Relaxed structures from a DFT study of one Cu atom on free-standing monolayer h-BN with a divacancy

They can include metastable forms and reference structures, such as a clean host or a free molecule. Learned potentials proposed many of the starting structures, and made any amorphous part.

A slab (B35CuN35, net moment 1 μB), relaxed in r2SCAN+rVV10:
71
Lattice="14.9964 0 0 -7.4982 12.9873 0 0 0 14" pbc="T T F"
Cu 14.859 0.078 0.039
B 1.892 0.364 0.028
B 4.376 0.365 0.026
B 6.873 0.361 0.021
B 9.373 0.358 0.013
B 11.883 0.356 0.011
N 1.881 1.799 0.023
N 4.377 1.803 0.025
N 6.875 1.803 0.021
N 9.373 1.802 0.012
N 11.873 1.802 0.01
N -0.61 1.874 0.021
B 3.134 2.529 0.024
B 5.63 2.526 0.023
B 8.128 2.522 0.016
B 10.63 2.52 0.01
B 13.13 2.517 0.014
B 0.62 2.551 0.019
N -1.875 3.977 0.012
N 0.633 3.991 0.017
N 3.128 3.969 0.023
N 5.626 3.967 0.023
N 8.125 3.966 0.016
N 10.624 3.967 0.011
B -0.628 4.697 0.015
B 1.879 4.699 0.02
B 4.378 4.689 0.023
B 6.878 4.686 0.019
B 9.377 4.685 0.014
B 11.873 4.689 0.011
N -3.127 6.136 0.013
N -0.628 6.141 0.016
N 1.875 6.139 0.02
N 4.375 6.131 0.022
N 6.875 6.13 0.019
N 9.374 6.131 0.015
B 8.125 6.847 0.017
B -1.878 6.857 0.016
B 0.622 6.858 0.018
B 3.124 6.854 0.02
B 5.625 6.85 0.019
B 10.622 6.853 0.016
N -4.378 8.3 0.019
N -1.881 8.302 0.019
N 0.619 8.3 0.019
N 3.119 8.293 0.018
N 5.624 8.292 0.016
N 8.124 8.294 0.018
B -3.128 9.018 0.021
B -0.629 9.021 0.02
B 1.869 9.019 0.017
B 4.367 9.009 0.015
B 6.875 9.007 0.016
B 9.369 9.014 0.02
N 4.357 10.442 0.011
N -5.63 10.47 0.024
N -3.131 10.465 0.025
N -0.632 10.463 0.022
N 1.865 10.459 0.015
N 6.88 10.457 0.015
B -4.372 11.181 0.026
B -1.877 11.185 0.024
B 0.62 11.184 0.018
B 3.116 11.181 0.012
B 5.598 11.173 0.012
B 8.127 11.165 0.023
N -4.385 12.626 0.028
N -1.88 12.627 0.025
N 0.62 12.625 0.017
N 3.116 12.621 0.01
N 5.569 12.577 0.015

A slab (B35CuN35, net moment 1 μB), relaxed in r2SCAN+rVV10:
71
Lattice="14.9964 0 0 -7.4982 12.9873 0 0 0 14" pbc="T T F"
Cu 14.859 0.079 6.967
B 1.892 0.365 6.985
B 4.376 0.365 6.992
B 6.874 0.361 6.995
B 9.373 0.358 6.994
B 11.883 0.357 6.987
N 1.882 1.799 6.996
N 4.377 1.803 7.001
N 6.875 1.803 6.996
N 9.374 1.802 6.984
N 11.873 1.802 6.975
N -0.609 1.874 6.972
B 3.135 2.529 7.006
B 5.63 2.526 7.004
B 8.129 2.523 6.99
B 10.63 2.52 6.976
B 13.13 2.517 6.973
B 0.621 2.551 6.99
N -1.874 3.977 6.975
N 0.633 3.992 7
N 3.128 3.969 7.018
N 5.627 3.967 7.014
N 8.125 3.966 6.992
N 10.624 3.967 6.973
B -0.628 4.697 6.991
B 1.879 4.7 7.016
B 4.378 4.689 7.022
B 6.878 4.687 7.007
B 9.377 4.685 6.983
B 11.874 4.689 6.974
N -3.126 6.137 6.977
N -0.628 6.141 6.998
N 1.875 6.139 7.025
N 4.375 6.131 7.031
N 6.876 6.13 7.014
N 9.374 6.131 6.986
B 8.125 6.847 7.001
B -1.877 6.857 6.988
B 0.622 6.858 7.015
B 3.124 6.854 7.031
B 5.626 6.85 7.026
B 10.622 6.853 6.981
N -4.378 8.3 6.982
N -1.88 8.302 6.991
N 0.619 8.3 7.019
N 3.119 8.293 7.033
N 5.624 8.292 7.029
N 8.125 8.294 7.003
B -3.128 9.018 6.985
B -0.629 9.021 7.004
B 1.87 9.019 7.026
B 4.367 9.009 7.03
B 6.875 9.007 7.015
B 9.369 9.014 6.99
N 4.357 10.442 7.024
N -5.63 10.47 6.986
N -3.131 10.465 6.984
N -0.632 10.464 7.002
N 1.866 10.459 7.021
N 6.88 10.457 7.01
B -4.372 11.181 6.983
B -1.876 11.186 6.992
B 0.621 11.184 7.008
B 3.116 11.182 7.016
B 5.599 11.173 7.01
B 8.128 11.166 6.992
N -4.385 12.627 6.985
N -1.88 12.628 6.992
N 0.62 12.625 6.999
N 3.116 12.621 7
N 5.57 12.577 6.989
